Relaxed point defects in LaOsRuSi2 (P4/nmm)

Each is one defect in a periodic cell, named by the atoms that it adds and removes. Nearby atoms may have rearranged, and its site needn't be the most stable one. Unless it was free, the lattice is the bulk crystal's, which may come from another functional.

One La vacancy (La9Os10Ru10Si20), relaxed in r2SCAN:
49
Lattice="-4.26 -8.5199 0 -8.5199 4.26 0 8.5199 4.26 -9.7414" pbc="T T T"
Ru 3.186 -3.2 -9.671
Ru -1.089 1.074 -9.671
Ru 3.16 1.065 -9.712
Ru 1.068 3.209 -9.714
Ru 1.057 7.429 -9.702
Ru 5.306 -1.092 -9.64
Si -1.076 -1.083 -8.669
Si -1.068 3.195 -8.553
Si -1.047 7.444 -8.609
Si 3.194 -1.075 -8.536
Si 3.197 3.187 -8.538
La 0.989 -3.209 -7.398
La 5.339 1.141 -7.387
La 1.164 1.085 -7.318
La 1.025 5.209 -7.34
Os -1.001 -0.943 -6.214
Os -4.873 -0.79 -6.167
Os -5.098 2.905 -6.031
Os -1.372 3.002 -6.039
Os 3.537 3.178 -5.785
Si -6.949 -1.043 -5.142
Si -1.146 -3.034 -5.033
Si 3.158 0.853 -4.995
Si -5.315 -3.176 -4.893
Si 1.123 -1.183 -4.921
Si 0.728 3.154 -4.871
Si -2.937 -1.09 -4.791
Si -1.02 0.981 -4.787
Si -5.634 1.013 -4.744
Si -3.236 3.62 -4.715
Os -3.357 1.303 -4.112
Os -3.149 -3.272 -3.692
Os -7.62 -2.788 -3.734
Os -7.734 0.738 -3.72
Os 1.132 1.047 -3.692
La -5.472 -5.328 -2.361
La -5.155 -1.058 -2.416
La -0.969 -0.997 -2.379
La -5.362 3.133 -2.37
La -1.29 -5.394 -2.246
Si -7.468 1.051 -1.16
Si -7.508 -3.153 -1.138
Si -3.235 -3.241 -1.094
Si -3.164 1.088 -1.149
Si -3.234 -7.475 -1.036
Ru -7.456 -5.306 -0.001
Ru -3.2 -1.074 -0.005
Ru -5.317 1.04 -0.023
Ru -9.597 1.055 -0.008

One Ru vacancy (La10Os10Ru9Si20), relaxed in r2SCAN:
49
Lattice="-4.26 -8.5199 0 -8.5199 4.26 0 8.5199 4.26 -9.7414" pbc="T T T"
Ru 3.194 -3.186 -9.735
Ru 1.052 -1.054 -9.739
Ru 5.308 -1.06 -9.725
Ru 3.224 1.058 -9.736
Ru 5.313 3.194 -9.737
Ru 1.053 7.451 -9.729
Si -1.103 -1.171 -8.511
Si 3.157 -1.054 -8.517
Si 3.163 3.189 -8.544
Si -1.118 3.301 -8.509
Si -1.103 7.451 -8.537
La 1.012 1.077 -7.462
La 1.068 -3.225 -7.36
La -3.201 1.056 -7.441
La 1.048 5.305 -7.363
La 5.291 1.11 -7.347
Os -1.369 -1.073 -5.962
Os -5.626 -1.07 -5.9
Os 2.876 -1.028 -5.919
Os -1.391 3.182 -5.947
Os 2.886 3.185 -5.908
Si -5.024 -3.21 -4.908
Si -0.768 -3.208 -4.905
Si -5.044 1.089 -4.929
Si -0.789 1.057 -4.925
Si 3.481 1.077 -4.858
Si 0.765 3.159 -4.863
Si -7.74 -1.051 -4.803
Si -3.459 -1.08 -4.835
Si 0.766 -1.049 -4.847
Si -3.495 3.214 -4.828
Os -7.124 -3.183 -3.814
Os -2.873 -3.241 -3.831
Os -7.143 1.092 -3.809
Os -2.899 1.075 -3.837
Os 1.353 1.055 -3.791
La -5.293 -5.346 -2.392
La -1.084 -1.062 -2.386
La -5.265 -1.043 -2.38
La -9.565 -1.1 -2.284
La -5.29 3.233 -2.288
Si -7.294 -3.195 -1.268
Si -3.228 -7.458 -1.207
Si -3.161 -3.198 -1.207
Si -7.427 1.073 -1.216
Si -3.164 1.065 -1.196
Ru -7.472 -1.077 -0.005
Ru -5.324 1.048 -0.019
Ru -9.57 1.083 -0.017

One Os vacancy (La10Os9Ru10Si20), relaxed in r2SCAN:
49
Lattice="-4.26 -8.5199 0 -8.5199 4.26 0 8.5199 4.26 -9.7414" pbc="T T T"
Ru 3.231 -3.192 -9.697
Ru 1.061 -1.055 -9.673
Ru 5.312 -1.102 -9.74
Ru -1.084 1.055 -9.735
Ru 3.166 5.329 -9.698
Si -1.038 7.435 -8.668
Si -1.102 -1.02 -8.561
Si -1.062 3.166 -8.568
Si 3.167 3.163 -8.614
Si 3.22 -1.041 -8.517
La 5.344 1.121 -7.48
La 1.018 -3.146 -7.417
La 1.201 1.059 -7.36
La 0.997 5.171 -7.418
La -3.112 1.283 -7.147
Os -5.13 -0.873 -6.207
Os 3.385 3.43 -6.058
Os -1.254 -1.068 -6.044
Os 3.145 -0.957 -5.904
Os -0.99 3.234 -5.931
Si -5.433 -3.009 -5.041
Si -7.219 -1.087 -5.036
Si -0.69 1.002 -4.996
Si -5.666 1.121 -4.961
Si -3.172 3.643 -4.968
Si -3.269 -1.399 -4.871
Si 0.903 -1.285 -4.881
Si 3.433 1.275 -4.915
Si 1.235 3.018 -4.884
Si -1.368 -3.143 -4.744
Os -7.693 0.817 -3.703
Os 1.337 0.818 -3.749
Os -3.538 -3.432 -3.648
Os -7.325 -2.984 -3.555
La -5.379 -5.511 -2.413
La -1.095 -1.054 -2.378
La -5.23 -0.918 -2.358
La -5.321 3.125 -2.411
La -1.14 -5.342 -2.337
Si -3.192 -7.512 -1.161
Si -3.239 -3.236 -1.161
Si -7.471 1.078 -1.169
Si -7.475 -3.223 -1.081
Si -3.187 1.08 -0.928
Ru -5.337 -3.216 -0.029
Ru -7.471 -1.068 -0.027
Ru -3.206 -1.094 -0.004
Ru -9.606 1.036 -0.047
Ru -7.448 3.183 -0.002

One Si vacancy (La10Os10Ru10Si19), relaxed in r2SCAN:
49
Lattice="-4.26 -8.5199 0 -8.5199 4.26 0 8.5199 4.26 -9.7414" pbc="T T T"
Ru 1.069 -1.079 -9.731
Ru 5.331 -1.066 -9.735
Ru -1.044 1.066 -9.715
Ru 3.193 1.052 -9.738
Ru 1.053 3.187 -9.736
Si -1.052 -1.086 -8.578
Si 3.204 -1.066 -8.643
Si 3.185 3.147 -8.586
Si -1.083 3.229 -8.581
Si -1.062 7.484 -8.595
La 1.052 5.327 -7.455
La 0.976 -3.314 -7.384
La -3.094 5.42 -7.351
La -3.076 1.024 -7.316
La 0.941 1.116 -7.306
Os 3.188 -1.092 -6.139
Os -0.819 -1.344 -6.009
Os -5.182 -0.768 -6.011
Os 3.049 2.889 -6.012
Os -1.296 3.46 -5.993
Si -1.223 -3.472 -4.996
Si -5.134 -2.937 -4.97
Si -2.985 -1.177 -4.981
Si 0.87 3.336 -4.95
Si -7.454 -1.05 -4.867
Si 1.188 -0.862 -4.771
Si 3.454 0.874 -4.768
Si -3.321 2.993 -4.778
Si -5.618 1.217 -4.749
Os -7.165 -3.328 -3.737
Os 0.751 -3.047 -3.713
Os -3.483 0.825 -3.748
Os 1.344 1.307 -3.739
Os -3.16 -3.168 -3.601
La -5.37 -5.433 -2.441
La -9.49 -1.165 -2.37
La -5.428 -0.99 -2.364
La -1.018 -0.892 -2.438
La -5.315 3.192 -2.287
Si -3.176 -7.428 -1.153
Si -7.494 1.085 -1.159
Si -3.206 1.063 -1.164
Si -7.418 -3.225 -1.149
Si -3.207 -3.203 -1.1
Ru -5.32 -7.45 -0.019
Ru -3.2 -1.063 -0.017
Ru -5.345 1.045 -0.001
Ru -9.593 1.09 -0.015
Ru -7.451 3.213 -0.001
